Relaxed surfaces of Bi3Te2Li3O12 (Ia-3d)

Miller indices refer to the conventional cell with roughly a = 12.6 Å. A slab's termination, or an adsorbate's site, needn't be the most stable one. Unless it was free, the lattice is the bulk crystal's, which may come from another functional.

A (110) slab (24 Bi, 24 Li, 96 O and 16 Te atoms), relaxed in r2SCAN with the first 84 atoms held:
160
Lattice="10.8931 0 0 -3.631 10.2701 0 0 0 32.0632" pbc="T T F"
O 4.258 0.073 11.492
O -2.443 10.198 11.492
O -1.351 4.36 11.677
O 3.167 5.91 11.677
Bi 8.17 0 12.187
Li -0.908 2.568 12.187
Bi 0.908 5.135 12.187
Li 2.723 7.703 12.187
O 0.93 2.747 12.698
O 0.886 7.523 12.698
O 6.798 3.664 12.883
O 5.911 6.607 12.883
Li 4.539 0.642 13.299
Bi 4.539 4.493 13.299
Bi 8.17 5.777 13.299
Li -2.723 9.628 13.299
O 3.425 2.197 13.399
O -1.61 8.073 13.399
O 8.872 1.876 13.584
O 3.837 8.394 13.584
O 6.376 0.994 13.71
O 6.332 9.276 13.71
O 2.28 4.439 14.226
O -0.464 5.831 14.226
Te 1.816 2.568 14.411
Te 7.262 2.568 14.411
Te 0 7.703 14.411
Te 5.447 7.703 14.411
O 1.351 0.696 14.596
O 0.464 9.574 14.596
O 8.148 4.141 15.112
O 4.561 6.129 15.112
O 5.653 3.259 15.238
O 7.056 7.011 15.238
O 0.206 2.938 15.423
O 1.61 7.332 15.423
Bi 9.985 0.642 15.523
Li -0.908 4.493 15.523
Li 2.723 5.777 15.523
Bi 2.723 9.628 15.523
O 7.727 1.471 15.939
O 4.982 8.799 15.939
O 2.701 2.388 16.124
O -0.886 7.882 16.124
Bi 2.723 0 16.635
Li 4.539 2.568 16.635
Bi 6.354 5.135 16.635
Li -2.723 7.703 16.635
O 4.982 0.775 17.145
O -3.167 9.495 17.145
O -0.627 5.063 17.33
O 2.443 5.208 17.33
Li 8.17 1.926 17.746
Bi 0.908 3.209 17.746
Bi 0.908 7.061 17.746
Li 4.539 8.344 17.746
O 10.007 1.394 17.846
O 2.701 8.876 17.846
O 4.819 3.848 18.031
O 7.889 6.422 18.031
O 7.889 3.775 18.157
O 4.819 6.495 18.157
O 1.61 1.062 18.673
O 0.206 9.208 18.673
Te 0 0 18.858
Te 5.447 0 18.858
Te -1.816 5.135 18.858
Te 3.631 5.135 18.858
O 7.056 1.062 19.043
O 5.653 9.208 19.043
O 2.443 3.775 19.559
O -0.627 6.495 19.559
O -0.627 3.848 19.685
O 2.443 6.422 19.685
O 4.561 1.394 19.87
O -2.745 8.876 19.87
Li 2.723 1.926 19.97
Bi 6.354 3.209 19.97
Bi 6.354 7.061 19.97
Li -0.908 8.344 19.97
O 4.819 5.063 20.386
O 7.889 5.208 20.386
O 10.429 0.775 20.571
O 2.28 9.495 20.571
O 6.596 2.872 7.455
O 6.112 7.398 7.455
Li 4.886 2.569 8.013
Bi 6.354 5.135 7.961
Li 7.823 7.701 8.013
Bi 2.723 0 8.065
O 6.493 0.063 8.4
O 4.196 4.217 8.395
O 8.512 6.053 8.395
O 6.216 10.207 8.4
Bi 7.948 1.987 8.715
Bi 4.761 8.283 8.715
Li 0.748 3.226 8.979
O -0.97 3.755 8.972
O 2.786 6.515 8.972
Li 1.067 7.044 8.979
O 1.251 1.309 9.134
O 4.098 1.272 9.13
O -2.282 8.999 9.13
O 0.565 8.961 9.134
O 7.428 4.138 9.839
O 5.28 6.132 9.839
Te -1.779 5.129 9.932
Te 3.594 5.141 9.932
Te 5.463 0.005 9.974
Te 7.246 10.265 9.974
O 1.976 4.052 10.164
O -0.161 6.219 10.164
O 6.588 1.458 10.599
O 6.121 8.812 10.599
O 9.765 1.234 10.86
O 2.943 9.037 10.86
Li 6.324 3.255 11.099
O 4.434 3.696 11.057
O 8.274 6.575 11.057
Li 6.384 7.015 11.099
Bi 2.755 2.013 11.158
Bi -0.939 8.258 11.158
Bi 8.17 0 20.781
Li -0.829 2.543 21.09
Bi 0.908 5.135 21.119
Li 2.644 7.727 21.09
O 8.196 2.286 21.539
O 4.513 7.984 21.539
O 2.248 1.564 21.835
O -0.433 8.706 21.835
Li 4.521 4.473 22.239
Li 8.188 5.797 22.239
O 5.766 3.017 22.308
O 6.943 7.253 22.308
Bi 4.449 0.746 22.55
Bi -2.633 9.524 22.55
O 0.116 3.351 22.603
O 1.7 6.92 22.603
O 2.612 4.258 22.695
O -0.797 6.012 22.695
Te 7.414 2.613 23.214
Te 5.295 7.658 23.214
Te 1.814 2.552 23.429
Te 0.002 7.719 23.429
O 7.807 4.414 23.484
O 4.901 5.856 23.484
O 6.615 0.964 23.647
O 6.093 9.306 23.647
O 0.808 1.034 23.997
O 1.008 9.236 23.997
O 3.486 1.992 24.111
O -1.67 8.278 24.111
O 8.874 2.254 24.354
Bi -0.823 4.401 24.356
Bi 2.638 5.869 24.356
O 3.834 8.016 24.354
Li 9.93 0.728 24.523
Li 2.779 9.542 24.523
O 1.297 3.662 24.905
O 0.519 6.608 24.905

A (110) slab (24 Bi, 24 Li, 96 O and 16 Te atoms), relaxed in r2SCAN:
160
Lattice="10.8931 0 0 -3.631 10.2701 0 0 0 32.2484" pbc="T T F"
Te 3.635 5.463 7.136
Te 5.683 0.048 7.325
O 7.32 0.947 7.386
O 2.717 3.927 7.519
O -0.431 6.744 7.482
O 5.414 8.497 7.718
O 2.489 6.66 7.911
Bi 7.848 3.54 8.021
O 4.52 1.306 8.067
O -1.024 3.675 8.06
Li 2.884 2.269 8.268
Li -1.166 8.027 8.435
O 4.966 5.389 8.549
Bi 0.339 5.385 8.657
O 7.766 5.588 8.66
Bi 6.353 7.067 8.794
O -2.895 8.389 8.981
O 2.336 9.497 8.982
Bi 4.854 10.09 9.292
O 10.568 0.61 9.422
Li -0.656 2.458 9.523
Li 2.697 7.694 9.469
O 8.238 2.519 9.913
O 2.327 1.571 10.038
O -0.52 9.016 10.048
O 4.537 7.912 10.135
Bi 4.654 0.825 10.517
Li 4.636 4.508 10.472
Bi -2.653 9.743 10.544
Li 8.217 5.734 10.562
O 5.65 2.924 10.686
O -0.894 6.264 10.681
O 6.782 6.858 10.832
O 0.217 3.286 10.905
O 1.617 7.159 10.905
O 2.831 4.119 11.069
O 6.871 0.702 11.428
Te -0.074 7.758 11.548
O 6.205 9.37 11.537
Te 1.835 2.601 11.615
Te 7.273 2.572 11.625
O 7.756 4.409 11.839
Te 5.371 7.648 11.858
O 4.683 5.848 11.952
O 0.951 0.899 12.189
O -1.839 8.455 12.196
O 0.741 9.36 12.359
O 3.396 1.82 12.492
O 8.914 2.18 12.624
Bi 2.58 5.751 12.606
Bi -0.894 4.366 12.676
Li 10.004 0.586 12.771
O 3.83 8.218 12.799
Li 2.658 9.683 12.759
O 0.164 6.743 13.137
O 1.302 3.539 13.218
O 6.424 2.66 13.384
O 6.274 7.405 13.506
Li 8.127 7.711 13.843
Bi 2.844 0.009 13.896
Li 4.539 2.571 13.86
Bi 6.32 5.11 14.08
O 4.05 4.275 14.488
O 8.476 5.93 14.472
O 9.67 0.083 14.596
O 2.963 10.158 14.606
Bi 8.072 1.887 14.94
Li 0.854 7.051 14.934
Li 0.825 3.168 15.016
O -1.032 3.72 15.012
O 2.738 6.52 15.094
Bi 4.349 8.282 15.109
O 4.233 1.245 15.219
O -2.517 8.934 15.303
O 0.59 8.915 15.367
O 1.131 1.35 15.455
O 7.375 4.051 15.937
O 5.224 6.114 15.992
Te 3.572 5.094 16.138
Te 9.018 5.094 16.11
Te 1.767 10.249 16.144
Te 7.213 10.249 16.105
O 1.929 4.051 16.312
O -0.223 6.114 16.256
O 6.577 1.35 16.793
O 2.93 8.934 16.945
O 6.037 8.915 16.882
O 9.68 1.245 17.03
Bi -1.098 8.282 17.14
Li 6.271 3.168 17.233
O 4.415 3.72 17.236
O 8.185 6.52 17.154
Bi 2.625 1.887 17.309
Li 6.3 7.051 17.315
O -2.484 10.158 17.643
O 4.224 0.083 17.653
O -1.397 4.275 17.76
O 3.029 5.93 17.777
Bi 0.873 5.11 18.168
Bi 8.29 0.009 18.352
Li -0.907 2.571 18.389
Li 2.681 7.711 18.406
O 0.828 7.405 18.742
O 0.977 2.66 18.864
O 6.749 3.539 19.031
O 5.61 6.743 19.112
O -1.617 8.218 19.45
Li 4.557 0.586 19.478
Li -2.789 9.683 19.489
O 3.467 2.18 19.625
Bi 4.552 4.366 19.572
Bi 8.027 5.751 19.642
O 8.843 1.82 19.757
O 6.188 9.36 19.889
O 6.397 0.899 20.059
O 3.607 8.455 20.053
O -0.763 5.848 20.296
O 2.309 4.409 20.409
Te -0.075 7.648 20.391
Te 1.826 2.572 20.624
Te 7.282 2.601 20.633
Te 5.372 7.758 20.701
O 0.758 9.37 20.711
O 1.424 0.702 20.82
O 8.278 4.119 21.18
O 5.663 3.286 21.343
O 7.063 7.159 21.343
O 1.336 6.858 21.417
O 0.204 2.924 21.562
O 4.552 6.264 21.568
Bi 10.1 0.825 21.731
Li 2.771 5.734 21.686
Bi 2.794 9.743 21.705
Li -0.811 4.508 21.777
O -0.909 7.912 22.113
O 7.774 1.571 22.211
O 4.926 9.016 22.201
O 2.792 2.519 22.336
Li 4.791 2.458 22.725
O 5.122 0.61 22.826
Li 8.144 7.694 22.78
Bi -0.592 10.09 22.957
O 2.552 8.389 23.267
O -3.111 9.497 23.266
Bi 0.907 7.067 23.455
Bi 5.785 5.385 23.591
O 2.32 5.588 23.588
O -0.481 5.389 23.699
Li 4.281 8.027 23.814
Li 8.33 2.269 23.98
O 9.966 1.306 24.181
Bi 2.401 3.54 24.227
O 4.422 3.675 24.188
O 7.936 6.66 24.337
O -0.032 8.497 24.53
O 8.164 3.927 24.73
O 5.015 6.744 24.766
Te 0.236 0.048 24.924
O 1.873 0.947 24.862
Te -1.812 5.463 25.113

A (100) slab (24 Bi, 24 Li, 96 O and 16 Te atoms), relaxed in r2SCAN with the first 68 atoms held:
160
Lattice="12.5783 0 0 0 12.5783 0 0 0 27.4859" pbc="T T F"
O 1.796 0.365 11.544
O 10.782 5.924 11.544
O 4.493 6.654 11.544
O 8.085 12.213 11.544
O 11.952 1.796 11.806
O 0.627 4.493 11.806
O 6.916 8.085 11.806
O 5.662 10.782 11.806
Te 0 0 12.171
Te 6.289 0 12.171
Li 3.145 1.572 12.171
Bi 9.434 1.572 12.171
Bi 3.145 4.717 12.171
Li 9.434 4.717 12.171
Te 0 6.289 12.171
Te 6.289 6.289 12.171
Li 3.145 7.861 12.171
Bi 9.434 7.861 12.171
Bi 3.145 11.006 12.171
Li 9.434 11.006 12.171
O 6.916 1.796 12.536
O 5.662 4.493 12.536
O 11.952 8.085 12.536
O 0.627 10.782 12.536
O 4.493 0.365 12.797
O 8.085 5.924 12.797
O 1.796 6.654 12.797
O 10.782 12.213 12.797
O 2.518 2.78 13.519
O 10.06 3.509 13.519
O 3.771 9.069 13.519
O 8.807 9.799 13.519
Bi 0 3.145 13.743
Li 6.289 3.145 13.743
Li 0 9.434 13.743
Bi 6.289 9.434 13.743
O 0.365 0.627 13.967
O 12.213 5.662 13.967
O 5.924 6.916 13.967
O 6.654 11.952 13.967
O 9.069 1.348 14.688
O 3.509 4.941 14.688
O 9.799 7.638 14.688
O 2.78 11.23 14.688
O 4.941 2.518 14.95
O 7.638 3.771 14.95
O 1.348 8.807 14.95
O 11.23 10.06 14.95
Li 1.572 0 15.315
Bi 4.717 0 15.315
Li 7.861 0 15.315
Bi 11.006 0 15.315
Te 3.145 3.145 15.315
Te 9.434 3.145 15.315
Bi 1.572 6.289 15.315
Li 4.717 6.289 15.315
Bi 7.861 6.289 15.315
Li 11.006 6.289 15.315
Te 3.145 9.434 15.315
Te 9.434 9.434 15.315
O 11.23 2.518 15.68
O 1.348 3.771 15.68
O 7.638 8.807 15.68
O 4.941 10.06 15.68
O 2.78 1.348 15.942
O 9.799 4.941 15.942
O 3.509 7.638 15.942
O 9.069 11.23 15.942
O 8.881 8.612 7.44
O 3.698 10.255 7.44
O 10.396 2.358 7.524
O 2.182 3.931 7.524
Li 0 9.434 7.538
Bi 0 3.145 7.678
O 3.391 1.401 8.519
O 9.187 4.888 8.519
O 2.706 7.676 8.522
O 9.872 11.191 8.522
O 7.687 2.576 8.641
O 4.892 3.713 8.641
O 11.316 8.736 8.68
O 1.262 10.132 8.68
Te 9.466 3.056 9.016
Te 3.112 3.233 9.016
Te 9.459 9.347 8.981
Te 3.119 9.52 8.981
Li 4.643 0.094 9.103
Li 7.936 6.195 9.103
Bi 1.713 0.022 9.184
Bi 10.865 6.267 9.184
Li 1.651 6.356 9.226
Bi 4.568 6.621 9.201
Bi 8.01 12.247 9.201
Li 10.927 12.512 9.226
O 1.157 2.437 9.354
O 11.421 3.852 9.354
O 4.811 8.766 9.582
O 7.767 10.102 9.582
O 9.71 1.208 9.817
O 2.869 5.081 9.817
O 9.18 7.457 9.856
O 3.398 11.41 9.856
O 5.949 0.594 10.346
Bi 6.289 3.145 10.34
O 6.629 5.695 10.346
O 0.32 6.879 10.363
O 12.258 11.988 10.363
Li 6.289 9.434 10.514
Bi 0 9.434 10.608
Li 0 3.145 10.683
O 3.564 2.809 10.825
O 9.014 3.48 10.825
O 2.462 9.162 10.815
O 10.116 9.705 10.815
O 12.3 6.929 16.648
O 0.278 11.938 16.648
O 6.607 0.57 16.693
O 5.971 5.719 16.693
Li 6.289 9.434 16.79
Li 0 3.145 16.946
Bi 6.289 3.145 16.926
Bi 0 9.434 16.98
O 8.81 2.815 17.119
O 3.769 3.474 17.119
O 10.002 9.101 17.134
O 2.576 9.766 17.134
O 10.566 0.294 17.585
O 2.012 5.995 17.585
O 8.208 6.524 17.7
O 4.371 12.343 17.7
O 0.66 1.7 17.89
O 11.918 4.589 17.89
O 5.671 8.21 18.086
O 6.907 10.657 18.086
Bi 2.774 1.439 18.292
Li 9.306 1.485 18.329
Li 3.272 4.804 18.329
Bi 9.805 4.85 18.292
Bi 3.078 7.73 18.318
Li 9.499 7.77 18.301
Li 3.079 11.098 18.301
Bi 9.5 11.137 18.318
Te 12.468 0.004 18.478
Te 0.11 6.285 18.478
Te 6.372 6.296 18.507
Te 6.206 12.572 18.507
O 0.809 8.104 18.704
O 11.769 10.763 18.704
O 10.84 6.692 18.938
O 1.738 12.176 18.938
O 8.018 0.284 19.015
O 5.731 1.785 18.953
O 6.847 4.504 18.953
O 4.56 6.005 19.015
Bi 6.289 9.434 19.761
O 11.706 0.619 19.99
Li 6.289 3.145 20.039
O 0.873 5.671 19.99
O 7.059 7.223 20.009
O 5.519 11.644 20.009

A (211) slab (24 Bi, 24 Li, 96 O and 16 Te atoms), relaxed in r2SCAN with the first 56 atoms held:
160
Lattice="10.8931 0 0 0 17.7884 0 0 0 24.4587" pbc="T T F"
Bi 8.17 1.112 10.81
Bi 2.723 7.782 10.81
Li 8.17 10.006 10.81
Li 2.723 16.677 10.81
O 10.429 0.185 10.864
O 3.167 2.734 10.943
O 8.613 6.16 10.943
O 4.982 8.709 10.864
O 10.687 4.262 11.23
O 5.241 4.632 11.23
O 10.007 9.595 11.162
O 4.561 17.087 11.162
O 2.443 12.514 11.455
O 10.266 12.64 11.528
O 4.819 14.042 11.528
O 7.889 14.168 11.455
O 5.911 1.528 11.639
O 8.192 3.435 11.562
O 2.745 5.459 11.562
O 0.464 7.366 11.639
O 1.61 9.721 12.044
O 7.056 16.962 12.044
Li 6.354 3.335 12.094
Li 0.908 5.559 12.094
Bi 6.354 12.23 12.094
Bi 0.908 14.453 12.094
O 7.056 9.906 12.365
O 1.61 16.776 12.365
O 0.886 1.713 12.556
O 6.332 7.181 12.556
Te 0 0 12.736
Te 5.447 0 12.736
Li 2.723 2.224 12.736
Li 8.17 6.671 12.736
Te 0 8.894 12.736
Te 5.447 8.894 12.736
Li 2.723 11.118 12.736
Li 8.17 15.565 12.736
O 4.561 10.607 12.915
O 10.007 16.075 12.915
O 9.284 1.012 13.106
O 3.837 7.882 13.106
O 3.837 0.827 13.427
Bi 9.985 3.335 13.377
Bi 4.539 5.559 13.377
O 9.284 8.067 13.427
Li 9.985 12.23 13.377
Li 4.539 14.453 13.377
O 10.429 10.422 13.832
O 4.982 16.26 13.832
O 6.074 3.746 13.943
O 0.627 5.148 13.943
O 8.148 12.329 13.909
O 2.701 14.353 13.909
O 3.004 3.62 14.016
O 8.45 5.274 14.016
O 0.76 1.277 7.135
O 6.207 7.617 7.135
O 8.038 10.596 7.182
O 2.591 16.086 7.182
O 3.508 0.861 7.384
O 8.954 8.033 7.384
Te 1.794 8.991 7.548
Te 7.241 17.691 7.548
Li 9.785 11.051 7.623
Li 4.338 15.632 7.623
Li 10.227 2.237 7.651
Li 4.781 6.657 7.651
Te 7.344 8.918 7.764
Te 1.897 17.765 7.764
O 0.308 9.944 8.086
O 5.755 16.739 8.086
O 6.715 1.566 8.202
O 1.269 7.328 8.202
Li 6.421 3.426 8.333
Li 0.974 5.468 8.333
O 5.852 10.01 8.263
Bi 6.494 12.125 8.293
Bi 1.048 14.558 8.293
O 0.405 16.673 8.263
O 2.433 12.63 8.766
O 7.879 14.053 8.766
O 4.629 3.463 8.857
O 10.076 5.431 8.857
O 10.183 12.421 8.868
O 4.737 14.261 8.868
O 2.831 9.432 9.027
O 8.277 17.25 9.027
O 1.991 4.236 9.184
O 7.437 4.658 9.184
O 9.509 2.741 9.286
O 4.063 6.154 9.286
Bi 4.447 1.298 9.46
Bi 9.894 7.596 9.46
O 2.27 0.342 9.599
O 7.716 8.552 9.599
Li 4.567 10.019 9.589
Li 10.014 16.664 9.589
O 7.839 11.77 10.024
O 4.873 11.861 9.964
O 10.319 14.821 9.964
O 2.393 14.913 10.024
Te 9.055 4.424 10.123
Te 3.608 4.47 10.123
Te 3.604 13.308 10.096
Te 9.05 13.374 10.096
Bi 0.945 2.352 10.337
Bi 6.392 6.542 10.337
Bi 0.733 11.162 10.313
Bi 6.179 15.52 10.313
O 5.683 13.127 14.098
O 0.236 13.556 14.098
O 6.401 0.59 14.262
O 0.955 8.304 14.262
O 2.266 11.68 14.373
O 7.713 15.002 14.373
O 5.746 8.931 14.599
O 0.3 17.752 14.599
Li 8.188 0.89 14.831
Li 2.741 8.005 14.831
Bi 8.124 10.083 15.012
Bi 2.677 16.599 15.012
Te 1.808 4.449 15.272
Te 7.254 4.445 15.272
Bi 4.225 11.132 15.344
Te 7.251 13.327 15.276
Te 1.804 13.355 15.276
Bi 9.671 15.551 15.344
O 0.498 2.93 15.398
O 8.495 2.898 15.363
O 3.048 5.996 15.363
O 5.944 5.965 15.398
Li 1.115 1.218 15.624
Bi 4.497 1.766 15.601
Bi 9.944 7.128 15.601
Li 6.561 7.676 15.624
Bi 0.71 10.119 15.84
Bi 6.156 16.563 15.84
O 2.742 9.65 16.012
O 8.188 17.033 16.012
O 2.756 0.728 16.112
O 8.203 8.166 16.112
O 6.825 11.717 16.177
O 1.379 14.965 16.177
O 3.422 12.995 16.259
O 8.869 13.688 16.259
O 9.667 10.693 16.375
O 4.22 15.989 16.375
O 0.854 12.217 16.507
O 6.301 14.465 16.507
O 3.012 3.771 16.689
O 6.06 3.788 16.689
O 0.614 5.107 16.689
O 8.459 5.124 16.689
O 5.713 0.493 16.846
O 0.266 8.401 16.846
Bi 9.958 3.628 17.011
Bi 4.512 5.266 17.011
Li 9.918 12.394 16.99
Li 4.471 14.289 16.99
